Relaxed structures: P63/mmc WSe2(0001) on I-42d ZnSnP2(101)

8 cells of WSe2(0001) on 2 of ZnSnP2(101), with [1-100] along [010]; the film is strained by −1.5% and −4.4% in the plane and +1.9% along its normal. The learned potential PET-MAD placed the film on the substrate, for up to three pairs of terminations. DFT then relaxed up to 6 Å on each side of the interface, with the rest of the substrate held and the rest of the film rigid, and the same atoms of each slab alone.

The interface (40 P, 64 Se, 20 Sn, 32 W and 20 Zn atoms), relaxed in r2SCAN+rVV10:
176
Lattice="5.6306 0 0 0 12.6116 0 0 0 64.8" pbc="T T F"
P 1.626 2.097 6.637
Zn 0.043 0.63 7.115
Zn 0.43 3.7 7.843
P 1.545 5.768 7.892
P 4.13 11.84 7.944
Sn 2.813 1.265 8.688
Sn 0.311 7.521 9.119
P 1.612 9.582 9.156
P 4.363 3.159 9.358
Sn 2.852 5.058 9.948
Sn 5.618 11.353 9.945
P 1.412 0.689 10.716
P 4.161 7.052 10.758
Zn 0.03 2.533 11.242
Zn 2.757 8.938 11.188
P 1.298 4.45 11.855
P 4.097 10.756 11.865
Zn 2.815 0.032 12.49
Zn 0 6.338 12.49
P 4.223 1.867 13.01
P 1.408 8.173 13.01
Sn 2.815 3.813 13.75
Sn 0 10.119 13.75
P 4.346 5.704 14.379
P 1.531 12.01 14.379
Sn 0 1.289 15.009
Sn 2.815 7.595 15.009
P 1.408 3.234 15.749
P 4.223 9.54 15.749
Zn 0 5.07 16.269
Zn 2.815 11.376 16.269
P 4.1 0.655 16.899
P 1.285 6.961 16.899
Zn 2.815 2.546 17.528
Zn 0 8.851 17.528
P 4.223 4.381 18.048
P 1.408 10.687 18.048
Sn 0 0.021 18.788
Sn 2.815 6.327 18.788
P 1.531 1.912 19.418
P 4.346 8.218 19.418
Sn 0 3.803 20.047
Sn 2.815 10.108 20.047
P 1.408 5.748 20.787
P 4.223 12.054 20.787
Zn 2.815 1.278 21.307
Zn 0 7.584 21.307
P 4.1 3.169 21.937
P 1.285 9.475 21.937
Zn 2.815 5.059 22.567
Zn 0 11.365 22.567
P 1.408 0.589 23.086
P 4.223 6.895 23.086
Sn 0 2.535 23.826
Sn 2.815 8.841 23.826
P 1.531 4.426 24.456
P 4.346 10.732 24.456
Sn 2.815 0.011 25.086
Sn 0 6.316 25.086
P 4.223 1.956 25.826
P 1.408 8.262 25.826
Zn 2.822 3.794 26.32
Zn 0 10.103 26.343
P 4.11 5.667 26.974
P 1.283 11.984 26.982
Zn 2.852 7.584 27.568
Zn 5.566 1.195 27.654
P 1.351 3.073 28.079
P 4.224 9.433 28.099
Sn 0.018 5.057 28.885
Sn 2.81 11.376 28.898
P 1.536 6.957 29.428
P 4.434 0.535 29.698
Sn 3.144 2.601 29.713
Sn 0.03 8.88 30.103
Zn 3.207 6.379 30.905
P 1.322 10.914 30.903
P 4.366 4.351 30.963
Zn 2.871 9.567 31.844
P 4.419 7.976 32.056
Se 2.952 1.095 34.731
Se 0.137 2.677 34.733
Se 2.945 4.256 34.74
Se 0.139 12.124 34.742
Se 0.132 5.832 34.753
Se 2.924 7.394 34.785
Se 0.147 8.989 34.78
Se 2.946 10.544 34.757
W 1.084 1.097 36.436
W 3.898 2.672 36.434
W 1.081 4.25 36.448
W 3.904 12.134 36.443
W 3.898 5.819 36.458
W 1.069 7.401 36.48
W 3.902 8.976 36.462
W 1.084 10.562 36.472
Se 2.949 1.099 38.137
Se 0.13 2.668 38.139
Se 2.947 4.238 38.148
Se 0.128 5.813 38.166
Se 2.949 7.397 38.166
Se 0.13 8.987 38.176
Se 2.958 10.562 38.157
Se 0.131 12.147 38.152
Se 4.76 1.089 41.548
Se 1.944 2.665 41.548
Se 4.76 4.242 41.548
Se 1.944 5.818 41.548
Se 4.76 7.394 41.548
Se 1.944 8.971 41.548
Se 4.76 10.547 41.548
Se 1.944 12.124 41.548
W 0.996 1.089 43.251
W 3.811 2.666 43.251
W 0.996 4.242 43.251
W 3.811 5.819 43.251
W 0.996 7.395 43.251
W 3.811 8.972 43.251
W 0.996 10.548 43.251
W 3.811 12.125 43.251
Se 4.759 1.09 44.953
Se 1.944 2.666 44.953
Se 4.759 4.242 44.953
Se 1.944 5.819 44.953
Se 4.759 7.395 44.953
Se 1.944 8.972 44.953
Se 4.759 10.548 44.953
Se 1.944 12.125 44.953
Se 1.006 1.086 48.2
Se 3.821 2.662 48.2
Se 1.006 4.239 48.2
Se 3.821 5.815 48.2
Se 1.006 7.391 48.2
Se 3.821 8.968 48.2
Se 1.006 10.544 48.2
Se 3.821 12.121 48.2
W 4.769 1.085 49.902
W 1.954 2.662 49.902
W 4.769 4.238 49.902
W 1.954 5.815 49.902
W 4.769 7.391 49.902
W 1.954 8.967 49.902
W 4.769 10.544 49.902
W 1.954 12.12 49.902
Se 1.005 1.085 51.605
Se 3.82 2.662 51.605
Se 1.005 4.238 51.605
Se 3.82 5.815 51.605
Se 1.005 7.391 51.605
Se 3.82 8.968 51.605
Se 1.005 10.544 51.605
Se 3.82 12.12 51.605
Se 4.748 1.078 54.938
Se 1.933 2.654 54.938
Se 4.748 4.231 54.938
Se 1.933 5.807 54.938
Se 4.748 7.384 54.938
Se 1.933 8.96 54.938
Se 4.748 10.537 54.938
Se 1.933 12.113 54.938
W 0.983 1.08 56.637
W 3.799 2.656 56.637
W 0.983 4.232 56.637
W 3.799 5.809 56.637
W 0.983 7.385 56.637
W 3.799 8.962 56.637
W 0.983 10.538 56.637
W 3.799 12.115 56.637
Se 4.743 1.079 58.341
Se 1.928 2.656 58.341
Se 4.743 4.232 58.341
Se 1.928 5.809 58.341
Se 4.743 7.385 58.341
Se 1.928 8.962 58.341
Se 4.743 10.538 58.341
Se 1.928 12.115 58.341

The strained slab of P63/mmc WSe2(0001) alone (64 Se and 32 W atoms), relaxed in r2SCAN+rVV10:
96
Lattice="5.6306 0 0 0 12.6116 0 0 0 38.4" pbc="T T F"
Se 2.939 1.058 7.42
Se 0.124 2.635 7.42
Se 2.939 4.211 7.42
Se 0.124 5.788 7.42
Se 2.939 7.364 7.42
Se 0.124 8.941 7.42
Se 2.939 10.517 7.42
Se 0.124 12.094 7.42
W 1.074 1.058 9.12
W 3.889 2.635 9.12
W 1.074 4.211 9.12
W 3.889 5.788 9.12
W 1.074 7.364 9.12
W 3.889 8.941 9.12
W 1.074 10.517 9.12
W 3.889 12.094 9.12
Se 2.939 1.058 10.819
Se 0.124 2.635 10.819
Se 2.939 4.211 10.819
Se 0.124 5.788 10.819
Se 2.939 7.364 10.819
Se 0.124 8.941 10.819
Se 2.939 10.517 10.819
Se 0.124 12.094 10.819
Se 4.795 1.053 14.123
Se 1.98 2.63 14.123
Se 4.795 4.206 14.123
Se 1.98 5.783 14.123
Se 4.795 7.359 14.123
Se 1.98 8.935 14.123
Se 4.795 10.512 14.123
Se 1.98 12.088 14.123
W 1.032 1.054 15.826
W 3.847 2.631 15.826
W 1.032 4.207 15.826
W 3.847 5.783 15.826
W 1.032 7.36 15.826
W 3.847 8.936 15.826
W 1.032 10.513 15.826
W 3.847 12.089 15.826
Se 4.795 1.054 17.529
Se 1.979 2.631 17.529
Se 4.795 4.207 17.529
Se 1.979 5.784 17.529
Se 4.795 7.36 17.529
Se 1.979 8.937 17.529
Se 4.795 10.513 17.529
Se 1.979 12.089 17.529
Se 1.041 1.05 20.776
Se 3.856 2.627 20.776
Se 1.041 4.203 20.776
Se 3.856 5.779 20.776
Se 1.041 7.356 20.776
Se 3.856 8.932 20.776
Se 1.041 10.509 20.776
Se 3.856 12.085 20.776
W 4.805 1.05 22.478
W 1.989 2.626 22.478
W 4.805 4.203 22.478
W 1.989 5.779 22.478
W 4.805 7.356 22.478
W 1.989 8.932 22.478
W 4.805 10.508 22.478
W 1.989 12.085 22.478
Se 1.04 1.05 24.18
Se 3.855 2.626 24.18
Se 1.04 4.203 24.18
Se 3.855 5.779 24.18
Se 1.04 7.356 24.18
Se 3.855 8.932 24.18
Se 1.04 10.509 24.18
Se 3.855 12.085 24.18
Se 4.784 1.042 27.514
Se 1.969 2.619 27.514
Se 4.784 4.195 27.514
Se 1.969 5.772 27.514
Se 4.784 7.348 27.514
Se 1.969 8.925 27.514
Se 4.784 10.501 27.514
Se 1.969 12.078 27.514
W 1.019 1.044 29.213
W 3.834 2.621 29.213
W 1.019 4.197 29.213
W 3.834 5.773 29.213
W 1.019 7.35 29.213
W 3.834 8.926 29.213
W 1.019 10.503 29.213
W 3.834 12.079 29.213
Se 4.779 1.044 30.917
Se 1.964 2.62 30.917
Se 4.779 4.197 30.917
Se 1.964 5.773 30.917
Se 4.779 7.35 30.917
Se 1.964 8.926 30.917
Se 4.779 10.503 30.917
Se 1.964 12.079 30.917

The interface (40 P, 64 Se, 20 Sn, 32 W and 20 Zn atoms), relaxed in r2SCAN+rVV10:
176
Lattice="5.6306 0 0 0 12.6116 0 0 0 64" pbc="T T F"
P 3.436 7.502 6.761
P 4.135 11.939 7.509
P 1.857 6.051 7.623
Zn 2.985 9.81 7.571
Zn 0.897 3.569 7.731
Sn 2.649 1.422 8.202
Sn 5.453 7.52 8.408
P 4.492 3.18 8.986
P 1.253 9.507 9.072
Sn 5.478 11.521 9.605
Sn 2.96 5.093 9.747
P 1.448 0.72 10.379
P 4.223 7.065 10.537
Zn 0.043 2.511 10.95
Zn 2.73 8.911 10.903
P 1.301 4.44 11.552
P 4.07 10.764 11.571
Zn 2.815 0.032 12.204
Zn 0 6.338 12.204
P 4.223 1.867 12.723
P 1.408 8.173 12.723
Sn 2.815 3.813 13.463
Sn 0 10.119 13.463
P 4.346 5.704 14.093
P 1.531 12.01 14.093
Sn 0 1.289 14.723
Sn 2.815 7.595 14.723
P 1.408 3.234 15.463
P 4.223 9.54 15.463
Zn 0 5.07 15.982
Zn 2.815 11.376 15.982
P 4.1 0.655 16.612
P 1.285 6.961 16.612
Zn 2.815 2.546 17.242
Zn 0 8.851 17.242
P 4.223 4.381 17.761
P 1.408 10.687 17.761
Sn 0 0.021 18.501
Sn 2.815 6.327 18.501
P 1.531 1.912 19.131
P 4.346 8.218 19.131
Sn 0 3.803 19.761
Sn 2.815 10.108 19.761
P 1.408 5.748 20.501
P 4.223 12.054 20.501
Zn 2.815 1.278 21.02
Zn 0 7.584 21.02
P 4.1 3.169 21.65
P 1.285 9.475 21.65
Zn 2.815 5.059 22.28
Zn 0 11.365 22.28
P 1.408 0.589 22.8
P 4.223 6.895 22.8
Sn 0 2.535 23.54
Sn 2.815 8.841 23.54
P 1.531 4.426 24.169
P 4.346 10.732 24.169
Sn 2.815 0.011 24.799
Sn 0 6.316 24.799
P 4.223 1.956 25.539
P 1.408 8.262 25.539
Zn 2.836 3.801 26.05
Zn 5.628 10.103 26.063
P 4.125 5.683 26.711
P 1.284 11.979 26.693
Zn 5.603 1.22 27.324
Zn 2.834 7.609 27.287
P 1.436 3.045 27.82
P 4.245 9.408 27.829
Sn 0.112 5.036 28.556
Sn 2.7 11.204 28.636
P 4.274 0.568 29.208
P 1.487 7.051 29.166
Sn 2.926 2.619 29.822
Sn 5.273 8.633 30.038
Zn 3.344 6.544 30.422
P 4.433 4.489 30.637
P 1.337 10.512 30.683
Zn 0.353 12.602 30.7
P 1.092 2.081 31.488
Se 4.945 0.168 33.73
Se 2.113 1.762 33.724
Se 4.944 3.349 33.742
Se 2.133 4.916 33.708
Se 4.949 6.492 33.717
Se 2.138 8.07 33.704
Se 4.953 9.649 33.719
Se 2.154 11.222 33.739
W 1.183 0.178 35.429
W 4.013 1.761 35.433
W 1.179 3.349 35.426
W 3.991 4.918 35.429
W 1.187 6.492 35.417
W 4.003 8.069 35.418
W 1.193 9.648 35.419
W 4.001 11.219 35.444
Se 4.954 0.189 37.14
Se 2.135 1.766 37.123
Se 4.948 3.343 37.135
Se 2.131 4.923 37.131
Se 4.953 6.495 37.122
Se 2.138 8.067 37.119
Se 4.959 9.637 37.129
Se 2.133 11.217 37.14
Se 1.166 0.18 40.389
Se 3.982 1.756 40.389
Se 1.166 3.333 40.389
Se 3.982 4.909 40.389
Se 1.166 6.485 40.389
Se 3.982 8.062 40.389
Se 1.166 9.638 40.389
Se 3.982 11.215 40.389
W 4.93 0.18 42.092
W 2.115 1.757 42.092
W 4.93 3.333 42.092
W 2.115 4.91 42.092
W 4.93 6.486 42.092
W 2.115 8.063 42.092
W 4.93 9.639 42.092
W 2.115 11.216 42.092
Se 1.167 0.18 43.795
Se 3.982 1.757 43.795
Se 1.167 3.333 43.795
Se 3.982 4.91 43.795
Se 1.167 6.486 43.795
Se 3.982 8.063 43.795
Se 1.167 9.639 43.795
Se 3.982 11.216 43.795
Se 4.92 0.176 47.041
Se 2.105 1.753 47.041
Se 4.92 3.329 47.041
Se 2.105 4.906 47.041
Se 4.92 6.482 47.041
Se 2.105 8.059 47.041
Se 4.92 9.635 47.041
Se 2.105 11.212 47.041
W 1.157 0.176 48.743
W 3.972 1.753 48.743
W 1.157 3.329 48.743
W 3.972 4.905 48.743
W 1.157 6.482 48.743
W 3.972 8.058 48.743
W 1.157 9.635 48.743
W 3.972 11.211 48.743
Se 4.921 0.176 50.446
Se 2.106 1.753 50.446
Se 4.921 3.329 50.446
Se 2.106 4.906 50.446
Se 4.921 6.482 50.446
Se 2.106 8.059 50.446
Se 4.921 9.635 50.446
Se 2.106 11.211 50.446
Se 1.178 0.169 53.779
Se 3.993 1.745 53.779
Se 1.178 3.322 53.779
Se 3.993 4.898 53.779
Se 1.178 6.474 53.779
Se 3.993 8.051 53.779
Se 1.178 9.627 53.779
Se 3.993 11.204 53.779
W 4.943 0.171 55.478
W 2.127 1.747 55.478
W 4.943 3.323 55.478
W 2.127 4.9 55.478
W 4.943 6.476 55.478
W 2.127 8.053 55.478
W 4.943 9.629 55.478
W 2.127 11.206 55.478
Se 1.183 0.17 57.183
Se 3.998 1.747 57.183
Se 1.183 3.323 57.183
Se 3.998 4.9 57.183
Se 1.183 6.476 57.183
Se 3.998 8.053 57.183
Se 1.183 9.629 57.183
Se 3.998 11.206 57.183
